Crystal record: CsKZnSiTe4 (I222)

CsKZnSiTe4 was derived from Cs2ZnSnTe4 (I-42m; itself a constructed crystal) by replacing Sn by Si, then replacing 50% of the Cs by K in an ordered pattern.

We optimised the atoms and lattice with plane-wave HSE06 in our DFT code, keeping the symmetry. We then ran LDA+SOC (GPAW) on the result. For comparison we relaxed it with r2SCAN (our DFT code).

Computing times, on virtual CPUs of a shared AMD EPYC server
Method | k-points | One run
HSE06 (our DFT code) | 5×5×5 | 60 s on 6 CPUs
r2SCAN (our DFT code) | 5×5×5 | 91 s on 1 CPU
LDA+SOC (GPAW) | 5×5×5 | not given
mBJ (VASP) | 5×5×5 | not given
ωB97X (VASP) | 3×3×3 | not given
One run is the wall time to compute the 8-atom cell from scratch, at fixed geometry with those k-points, plus any analysis of its bands, orbitals and charges, which differs between methods. Semilocal runs correct the energies, forces and stresses of ωB97X (VASP) for a coarse k-mesh, and a single run's time leaves them out.

Method | Band gap (eV) | Formation energy (eV/atom) | Volume per atom (Å³) | Harmonic-mean electron mass (m_e)
HSE06 | 1.87 | −0.714 | 35.46 | n/a
r2SCAN | 1.38 | −0.741 | 35.07 | 0.399
LDA+SOC | 0.80 | n/a | n/a | n/a

In HSE06 the gap is indirect. ωB97X typically makes a semiconductor's gap 4.2 eV too wide. The hybrid ωB97X in the program VASP disagrees on the band gap, giving 6.12 eV. Local-orbital LDA in the program CP2K disagrees on the volume per atom, giving 31.99 Å³.

At 0 K, HSE06 finds no imaginary vibration at the zone centre, though N12 in the program VASP finds almost no stiffness against one strain. Its HSE06 energy of mixing from Cs2ZnSiTe4 and K2ZnSiTe4 in the I-42m structure is +9 meV/atom.

The crystal is orthorhombic (I222). Its primitive cell in JSON:
{"lattice_angstrom": [[-4.5261, 4.4355, 3.5325], [4.5261, -4.4355, 3.5325], [4.5261, 4.4355, -3.5325]], "species": ["Zn", "Si", "Te", "Te", "Te", "Te", "K", "Cs"], "fractional": [[0.0, 0.0, 0.0], [0.5, 0.5, 0.0], [0.8861, 0.8806, 0.306], [0.4254, 0.1194, 0.0055], [0.5746, 0.5801, 0.694], [0.1139, 0.4199, 0.9945], [0.0, 0.5, 0.5], [0.5, 0.0, 0.5]]}